Relaxed structures: P-3m1 CaI2(0001) on I4/mmm K2HgO2(001)

5 cells of CaI2(0001) on 6 of K2HgO2(001), with [1-100] along [010]; the film is strained by +3.5% and −0.4% in the plane and −1.7% along its normal. The learned potential PET-MAD placed the film on the substrate, for up to three pairs of terminations. DFT then relaxed up to 6 Å on each side of the interface, with the rest of the substrate held and the rest of the film rigid, and the same atoms of each slab alone.

The interface (15 Ca, 18 Hg, 30 I, 36 K and 36 O atoms), relaxed in r2SCAN+rVV10:
135
Lattice="-7.7119 0 0 -3.856 -11.5679 0 0 0 53.76" pbc="T T F"
K -9.633 -9.637 7.296
K -5.777 -9.637 7.296
K -9.633 -5.781 7.296
K -5.777 -5.781 7.296
K -5.777 -1.925 7.296
K -1.921 -1.925 7.296
O -11.56 -11.565 7.717
O -7.704 -11.565 7.717
O -7.704 -7.709 7.717
O -3.848 -7.709 7.717
O -7.704 -3.853 7.717
O -3.848 -3.853 7.717
Hg -11.564 -11.565 9.691
Hg -7.708 -11.565 9.691
Hg -7.708 -7.709 9.691
Hg -3.852 -7.709 9.691
Hg -7.708 -3.853 9.691
Hg -3.852 -3.853 9.691
O -7.717 -7.713 11.662
O -3.861 -7.713 11.662
O -7.717 -3.857 11.662
O -3.861 -3.857 11.662
O -3.861 -0.001 11.662
O -0.005 -0.001 11.662
K -9.64 -9.64 12.048
K -5.784 -9.64 12.048
K -5.784 -5.784 12.048
K -1.928 -5.784 12.048
K -5.784 -1.928 12.048
K -1.928 -1.928 12.048
K -7.712 -7.712 14.287
K -3.856 -7.712 14.287
K -7.712 -3.856 14.287
K -3.856 -3.856 14.287
K -3.856 0 14.287
K 0 0 14.287
O -9.64 -9.64 14.678
O -5.784 -9.64 14.678
O -5.784 -5.784 14.678
O -1.928 -5.784 14.678
O -5.784 -1.928 14.678
O -1.928 -1.928 14.678
Hg -9.64 -9.64 16.664
Hg -5.784 -9.64 16.664
Hg -5.784 -5.784 16.664
Hg -1.928 -5.784 16.664
Hg -5.784 -1.928 16.664
Hg -1.928 -1.928 16.664
O -9.64 -9.64 18.651
O -5.784 -9.64 18.651
O -5.784 -5.784 18.651
O -1.928 -5.784 18.651
O -5.784 -1.928 18.651
O -1.928 -1.928 18.651
K -7.712 -7.712 19.042
K -3.856 -7.712 19.042
K -7.712 -3.856 19.042
K -3.856 -3.856 19.042
K -3.856 0 19.042
K 0 0 19.042
K -9.64 -9.64 21.281
K -5.784 -9.64 21.281
K -5.784 -5.784 21.281
K -1.928 -5.784 21.281
K -5.784 -1.928 21.281
K -1.928 -1.928 21.281
O -7.711 -7.711 21.677
O -3.857 -7.712 21.688
O -7.711 -3.856 21.677
O -3.857 -3.856 21.688
O -3.856 0.001 21.684
O 0 -0.001 21.684
Hg -7.708 -7.717 23.647
Hg -7.708 -3.863 23.646
Hg -3.86 -7.719 23.658
Hg -3.86 -3.862 23.658
Hg -7.712 -0.008 23.654
Hg -3.856 -0.005 23.655
O -7.708 -7.725 25.616
O -3.858 -7.724 25.628
O -7.708 -3.869 25.616
O -3.859 -3.871 25.629
O -7.711 -0.012 25.624
O -3.856 -0.014 25.625
K -5.784 -9.655 26.024
K -9.636 -9.646 26.01
K -9.633 -5.796 25.999
K -5.787 -5.796 26.031
K -5.785 -1.937 26.025
K -1.924 -1.946 26.008
I -3.757 -10.476 29.198
I -7.613 -8.136 29.171
I -3.758 -5.835 29.216
I -7.612 -3.526 29.171
I -3.758 -1.189 29.202
Ca -5.02 -8.157 30.944
Ca -5.02 -3.51 30.944
Ca -8.869 -10.444 30.95
Ca -8.863 -5.831 30.951
Ca -1.156 -1.22 30.951
I -6.272 -10.466 32.686
I -10.131 -8.14 32.686
I -6.268 -5.833 32.682
I -2.418 -3.524 32.687
I -6.27 -1.199 32.685
I -3.586 -10.459 36.075
I -7.442 -8.145 36.075
I -3.586 -5.831 36.075
I -7.442 -3.518 36.075
I -3.587 -1.204 36.075
Ca -8.707 -10.457 37.821
Ca -4.851 -8.143 37.821
Ca -8.707 -5.83 37.821
Ca -4.851 -3.516 37.821
Ca -0.995 -1.203 37.821
I -6.118 -10.456 39.57
I -9.974 -8.142 39.57
I -6.118 -5.829 39.57
I -2.262 -3.515 39.57
I -6.118 -1.202 39.57
I -11.156 -10.458 42.969
I -7.3 -8.145 42.969
I -3.444 -5.831 42.969
I -7.3 -3.517 42.969
I -3.444 -1.204 42.969
Ca -8.558 -10.458 44.716
Ca -4.702 -8.145 44.716
Ca -8.558 -5.831 44.716
Ca -4.702 -3.517 44.716
Ca -0.846 -1.204 44.716
I -5.965 -10.457 46.457
I -9.821 -8.144 46.457
I -5.965 -5.83 46.457
I -2.109 -3.516 46.457
I -5.965 -1.203 46.457

The strained slab of P-3m1 CaI2(0001) alone (15 Ca and 30 I atoms), relaxed in r2SCAN+rVV10:
45
Lattice="-7.7119 0 0 -3.856 -11.5679 0 0 0 30.72" pbc="T T F"
I -3.84 -10.467 6.731
I -7.697 -8.152 6.73
I -3.839 -5.841 6.728
I -7.694 -3.525 6.73
I -3.84 -1.21 6.728
Ca -8.957 -10.467 8.468
Ca -5.101 -8.152 8.468
Ca -8.957 -5.838 8.468
Ca -5.099 -3.527 8.468
Ca -1.246 -1.212 8.467
I -6.363 -10.464 10.214
I -10.218 -8.15 10.213
I -6.362 -5.837 10.213
I -2.505 -3.524 10.215
I -6.364 -1.212 10.212
I -3.662 -10.462 13.61
I -7.518 -8.149 13.61
I -3.662 -5.835 13.61
I -7.518 -3.522 13.61
I -3.662 -1.208 13.61
Ca -8.783 -10.461 15.357
Ca -4.927 -8.147 15.357
Ca -8.783 -5.834 15.357
Ca -4.927 -3.52 15.357
Ca -1.071 -1.206 15.357
I -6.193 -10.46 17.105
I -10.049 -8.146 17.105
I -6.193 -5.832 17.105
I -2.337 -3.519 17.105
I -6.193 -1.205 17.105
I -3.519 -10.462 20.505
I -7.375 -8.148 20.505
I -3.519 -5.835 20.505
I -7.375 -3.521 20.505
I -3.519 -1.208 20.505
Ca -8.634 -10.462 22.251
Ca -4.778 -8.148 22.251
Ca -8.634 -5.835 22.251
Ca -4.778 -3.521 22.251
Ca -0.922 -1.208 22.251
I -6.04 -10.461 23.992
I -9.896 -8.147 23.992
I -6.04 -5.834 23.992
I -2.184 -3.52 23.992
I -6.04 -1.206 23.992
